Relaxed structures from a DFT study of WF6 adsorbed on W(110)

They can include metastable forms and reference structures, such as a clean host or a free molecule. Learned potentials proposed many of the starting structures, and made any amorphous part.

A slab (F6W65, net moment 1 μB), relaxed in rev-vdW-DF2 with the first 32 atoms held:
71
Lattice="10.9878 0 0 -3.6626 10.3594 0 0 0 27.5" pbc="T T F"
W 0 0 6
W 2.747 0 6
W 5.494 0 6
W 8.241 0 6
W -0.916 2.59 6
W 1.831 2.59 6
W 4.578 2.59 6
W 7.325 2.59 6
W -1.831 5.18 6
W 0.916 5.18 6
W 3.663 5.18 6
W 6.41 5.18 6
W -2.747 7.769 6
W 0 7.769 6
W 2.747 7.769 6
W 5.494 7.769 6
W 0.916 1.295 8.243
W 3.663 1.295 8.243
W 6.41 1.295 8.243
W 9.156 1.295 8.243
W 0 3.885 8.243
W 2.747 3.885 8.243
W 5.494 3.885 8.243
W 8.241 3.885 8.243
W -0.916 6.475 8.243
W 1.831 6.475 8.243
W 4.578 6.475 8.243
W 7.325 6.475 8.243
W -1.831 9.064 8.243
W 0.916 9.064 8.243
W 3.663 9.064 8.243
W 6.41 9.064 8.243
W 0.004 0.002 10.485
W 2.75 0.001 10.485
W -0.917 2.591 10.491
W 1.831 2.59 10.492
W 4.579 2.587 10.485
W 7.325 2.592 10.48
W -1.832 5.18 10.485
W 0.914 5.18 10.491
W 3.662 5.176 10.485
W 6.399 5.186 10.488
W -0.002 7.769 10.48
W 2.755 7.763 10.496
W 5.483 7.777 10.508
W 8.231 7.778 10.488
W 1.842 10.352 10.487
W 4.587 10.354 10.496
W 6.413 1.314 12.639
W 9.169 1.322 12.636
W 5.491 3.873 12.641
W 1.81 6.453 12.636
W 7.346 6.46 12.622
W -1.821 9.071 12.641
W 0.899 9.055 12.639
W 0.926 1.306 12.653
W 3.667 1.292 12.655
W -0.003 3.887 12.661
W 2.74 3.871 12.653
W 8.239 3.888 12.655
W -0.919 6.475 12.655
W 4.579 6.456 12.717
W 3.628 9.089 12.711
W 6.427 9.07 12.718
F 4.741 6.677 14.909
F 6.274 8.844 14.908
F 3.709 9.031 14.9
W 4.926 8.171 16.207
F 6.237 7.242 17.147
F 3.49 7.504 17.186
F 5.075 9.751 17.181

A slab (F6W65, net moment 1 μB), relaxed in rev-vdW-DF2 with the first 32 atoms held:
71
Lattice="10.9878 0 0 -3.6626 10.3594 0 0 0 27.5" pbc="T T F"
W 0 0 6
W 2.747 0 6
W 5.494 0 6
W 8.241 0 6
W -0.916 2.59 6
W 1.831 2.59 6
W 4.578 2.59 6
W 7.325 2.59 6
W -1.831 5.18 6
W 0.916 5.18 6
W 3.663 5.18 6
W 6.41 5.18 6
W -2.747 7.769 6
W 0 7.769 6
W 2.747 7.769 6
W 5.494 7.769 6
W 0.916 1.295 8.243
W 3.663 1.295 8.243
W 6.41 1.295 8.243
W 9.156 1.295 8.243
W 0 3.885 8.243
W 2.747 3.885 8.243
W 5.494 3.885 8.243
W 8.241 3.885 8.243
W -0.916 6.475 8.243
W 1.831 6.475 8.243
W 4.578 6.475 8.243
W 7.325 6.475 8.243
W -1.831 9.064 8.243
W 0.916 9.064 8.243
W 3.663 9.064 8.243
W 6.41 9.064 8.243
W -0.001 0.001 10.49
W 2.747 0 10.492
W 8.241 0.002 10.48
W -0.916 2.591 10.484
W 1.829 2.59 10.491
W 4.577 2.586 10.485
W 7.314 2.596 10.487
W 0.914 5.179 10.48
W 3.671 5.173 10.496
W 6.398 5.188 10.508
W 9.147 5.188 10.488
W -2.743 7.771 10.485
W 0.003 7.77 10.486
W 2.758 7.762 10.487
W 5.502 7.764 10.496
W 1.832 10.357 10.485
W 6.407 1.284 12.64
W 2.726 3.863 12.637
W 8.264 3.869 12.621
W -0.906 6.481 12.641
W 1.814 6.464 12.639
W 3.666 9.084 12.639
W 6.422 9.091 12.636
W 0.912 1.297 12.661
W 3.656 1.281 12.654
W 9.155 1.298 12.654
W -0.003 3.885 12.655
W 5.494 3.868 12.716
W 4.544 6.5 12.713
W 7.341 6.48 12.717
W -1.82 9.075 12.653
W 0.92 9.061 12.655
F 5.674 4.097 14.907
F 7.181 6.234 14.907
F 4.619 6.448 14.894
W 5.835 5.585 16.213
F 4.395 4.852 17.129
F 6.042 7.187 17.133
F 7.095 4.703 17.274

A slab (F6W65, net moment 1 μB), relaxed in rev-vdW-DF2 with the first 32 atoms held:
71
Lattice="10.9878 0 0 -3.6626 10.3594 0 0 0 27.5" pbc="T T F"
W 0 0 6
W 2.747 0 6
W 5.494 0 6
W 8.241 0 6
W -0.916 2.59 6
W 1.831 2.59 6
W 4.578 2.59 6
W 7.325 2.59 6
W -1.831 5.18 6
W 0.916 5.18 6
W 3.663 5.18 6
W 6.41 5.18 6
W -2.747 7.769 6
W 0 7.769 6
W 2.747 7.769 6
W 5.494 7.769 6
W 0.916 1.295 8.243
W 3.663 1.295 8.243
W 6.41 1.295 8.243
W 9.156 1.295 8.243
W 0 3.885 8.243
W 2.747 3.885 8.243
W 5.494 3.885 8.243
W 8.241 3.885 8.243
W -0.916 6.475 8.243
W 1.831 6.475 8.243
W 4.578 6.475 8.243
W 7.325 6.475 8.243
W -1.831 9.064 8.243
W 0.916 9.064 8.243
W 3.663 9.064 8.243
W 6.41 9.064 8.243
W 5.483 0.006 10.487
W 8.24 0 10.485
W 10.986 0 10.49
W 1.839 2.583 10.496
W 4.566 2.598 10.508
W 7.315 2.598 10.488
W 10.07 2.589 10.48
W -1.829 5.18 10.486
W 0.927 5.172 10.487
W 3.671 5.175 10.496
W 6.413 5.181 10.485
W -2.747 7.769 10.492
W 0 7.767 10.485
W 2.747 7.771 10.48
W 5.493 7.771 10.491
W -0.917 10.355 10.485
W 0.894 1.273 12.636
W 6.431 1.279 12.621
W -0.018 3.874 12.639
W 8.249 3.891 12.641
W 1.835 6.494 12.639
W 4.591 6.501 12.636
W 0.912 9.053 12.64
W 3.662 1.278 12.716
W 9.153 1.295 12.655
W 2.711 3.909 12.713
W 5.509 3.889 12.717
W -0.912 6.471 12.654
W 7.336 6.485 12.654
W -1.839 9.05 12.654
W 3.661 9.067 12.655
W 6.406 9.066 12.661
F 3.836 1.507 14.906
F 5.346 3.635 14.909
F 2.784 3.86 14.892
W 3.995 2.993 16.214
F 2.544 2.266 17.116
F 4.215 4.594 17.13
F 5.238 2.102 17.286

A slab (F6W65), relaxed in rev-vdW-DF2 with the first 32 atoms held:
71
Lattice="10.9878 0 0 -3.6626 10.3594 0 0 0 27.5" pbc="T T F"
W 0 0 6
W 2.747 0 6
W 5.494 0 6
W 8.241 0 6
W -0.916 2.59 6
W 1.831 2.59 6
W 4.578 2.59 6
W 7.325 2.59 6
W -1.831 5.18 6
W 0.916 5.18 6
W 3.663 5.18 6
W 6.41 5.18 6
W -2.747 7.769 6
W 0 7.769 6
W 2.747 7.769 6
W 5.494 7.769 6
W 0.916 1.295 8.243
W 3.663 1.295 8.243
W 6.41 1.295 8.243
W 9.156 1.295 8.243
W 0 3.885 8.243
W 2.747 3.885 8.243
W 5.494 3.885 8.243
W 8.241 3.885 8.243
W -0.916 6.475 8.243
W 1.831 6.475 8.243
W 4.578 6.475 8.243
W 7.325 6.475 8.243
W -1.831 9.064 8.243
W 0.916 9.064 8.243
W 3.663 9.064 8.243
W 6.41 9.064 8.243
W 0.003 0.002 10.486
W 2.749 0.001 10.486
W -0.917 2.591 10.491
W 1.831 2.59 10.492
W 4.579 2.587 10.486
W 7.325 2.592 10.48
W -1.832 5.18 10.485
W 0.914 5.18 10.491
W 3.662 5.176 10.486
W 6.4 5.185 10.487
W -0.002 7.769 10.48
W 2.754 7.764 10.496
W 5.483 7.777 10.508
W 8.232 7.777 10.487
W 1.841 10.352 10.486
W 4.586 10.355 10.496
W 6.412 1.314 12.64
W 9.168 1.321 12.637
W 5.492 3.873 12.642
W 1.811 6.455 12.637
W 7.346 6.46 12.622
W -1.821 9.07 12.642
W 0.899 9.056 12.64
W 0.925 1.305 12.654
W 3.666 1.292 12.655
W -0.003 3.887 12.661
W 2.74 3.872 12.654
W 8.239 3.887 12.655
W -0.919 6.475 12.655
W 4.579 6.457 12.713
W 3.628 9.089 12.708
W 6.427 9.069 12.713
F 4.75 6.694 14.924
F 6.259 8.831 14.922
F 3.722 9.021 14.913
W 4.926 8.171 16.215
F 6.237 7.246 17.154
F 3.494 7.511 17.199
F 5.069 9.744 17.197

A slab (F6W65), relaxed in rev-vdW-DF2 with the first 32 atoms held:
71
Lattice="10.9878 0 0 -3.6626 10.3594 0 0 0 27.5" pbc="T T F"
W 0 0 6
W 2.747 0 6
W 5.494 0 6
W 8.241 0 6
W -0.916 2.59 6
W 1.831 2.59 6
W 4.578 2.59 6
W 7.325 2.59 6
W -1.831 5.18 6
W 0.916 5.18 6
W 3.663 5.18 6
W 6.41 5.18 6
W -2.747 7.769 6
W 0 7.769 6
W 2.747 7.769 6
W 5.494 7.769 6
W 0.916 1.295 8.243
W 3.663 1.295 8.243
W 6.41 1.295 8.243
W 9.156 1.295 8.243
W 0 3.885 8.243
W 2.747 3.885 8.243
W 5.494 3.885 8.243
W 8.241 3.885 8.243
W -0.916 6.475 8.243
W 1.831 6.475 8.243
W 4.578 6.475 8.243
W 7.325 6.475 8.243
W -1.831 9.064 8.243
W 0.916 9.064 8.243
W 3.663 9.064 8.243
W 6.41 9.064 8.243
W 5.491 -0.001 10.485
W 8.23 0.015 10.485
W 1.804 2.563 10.478
W 4.561 2.598 10.487
W 7.3 2.609 10.484
W 10.062 2.592 10.498
W -1.823 5.178 10.486
W 0.926 5.171 10.503
W 3.665 5.184 10.484
W 6.394 5.194 10.494
W -2.727 7.765 10.483
W 0.022 7.752 10.498
W 2.764 7.762 10.499
W 5.513 7.798 10.464
W -0.916 10.349 10.484
W -3.658 10.355 10.499
W 3.666 1.243 12.632
W 6.384 1.312 12.642
W 9.08 1.277 12.632
W 8.205 3.887 12.638
W 7.389 6.49 12.632
W 0.921 9.049 12.649
W 3.651 9.115 12.639
W 6.425 9.08 12.615
W 0.943 1.258 12.677
W 2.717 3.821 12.665
W -0.084 3.873 12.685
W -0.888 6.453 12.651
W 4.644 6.572 12.689
W -1.828 9.072 12.656
W 5.451 3.915 12.76
W 1.883 6.451 12.765
F 0.212 2.447 14.283
W 3.676 5.187 14.749
F 2.548 3.555 14.863
F 5.303 4.022 14.938
F 2.036 6.334 14.943
F 4.824 6.81 14.899
F 3.673 5.187 16.674

A slab (F6W65), relaxed in rev-vdW-DF2 with the first 32 atoms held:
71
Lattice="10.9878 0 0 -3.6626 10.3594 0 0 0 27.5" pbc="T T F"
W 0 0 6
W 2.747 0 6
W 5.494 0 6
W 8.241 0 6
W -0.916 2.59 6
W 1.831 2.59 6
W 4.578 2.59 6
W 7.325 2.59 6
W -1.831 5.18 6
W 0.916 5.18 6
W 3.663 5.18 6
W 6.41 5.18 6
W -2.747 7.769 6
W 0 7.769 6
W 2.747 7.769 6
W 5.494 7.769 6
W 0.916 1.295 8.243
W 3.663 1.295 8.243
W 6.41 1.295 8.243
W 9.156 1.295 8.243
W 0 3.885 8.243
W 2.747 3.885 8.243
W 5.494 3.885 8.243
W 8.241 3.885 8.243
W -0.916 6.475 8.243
W 1.831 6.475 8.243
W 4.578 6.475 8.243
W 7.325 6.475 8.243
W -1.831 9.064 8.243
W 0.916 9.064 8.243
W 3.663 9.064 8.243
W 6.41 9.064 8.243
W 8.235 0.006 10.485
W 10.986 -0.001 10.494
W 1.825 2.588 10.484
W 4.564 2.605 10.504
W 7.305 2.602 10.491
W 10.065 2.59 10.483
W -1.827 5.178 10.484
W 0.934 5.169 10.501
W 3.68 5.172 10.501
W 6.401 5.191 10.486
W -2.742 7.767 10.488
W 0.003 7.765 10.483
W 2.755 7.761 10.491
W 5.495 7.773 10.48
W -0.913 10.355 10.489
W 1.832 10.357 10.482
W 3.661 1.245 12.622
W 0.9 1.279 12.635
W 6.405 1.282 12.63
W -0.029 3.865 12.647
W 8.248 3.897 12.635
W 1.807 6.453 12.639
W 7.352 6.492 12.642
W 0.916 9.04 12.649
W 3.65 9.09 12.625
W 6.413 9.082 12.632
W 9.151 1.307 12.651
W -0.908 6.469 12.653
W 4.636 6.478 12.727
W -1.827 9.052 12.658
W 2.703 3.861 12.766
W 5.482 3.915 12.771
F 4.175 7.016 14.686
F 2.746 3.532 14.824
F 5.534 3.561 14.829
W 4.109 5.003 15.295
F 2.591 5.812 16.031
F 5.583 5.777 16.131
F 4.104 3.852 16.784
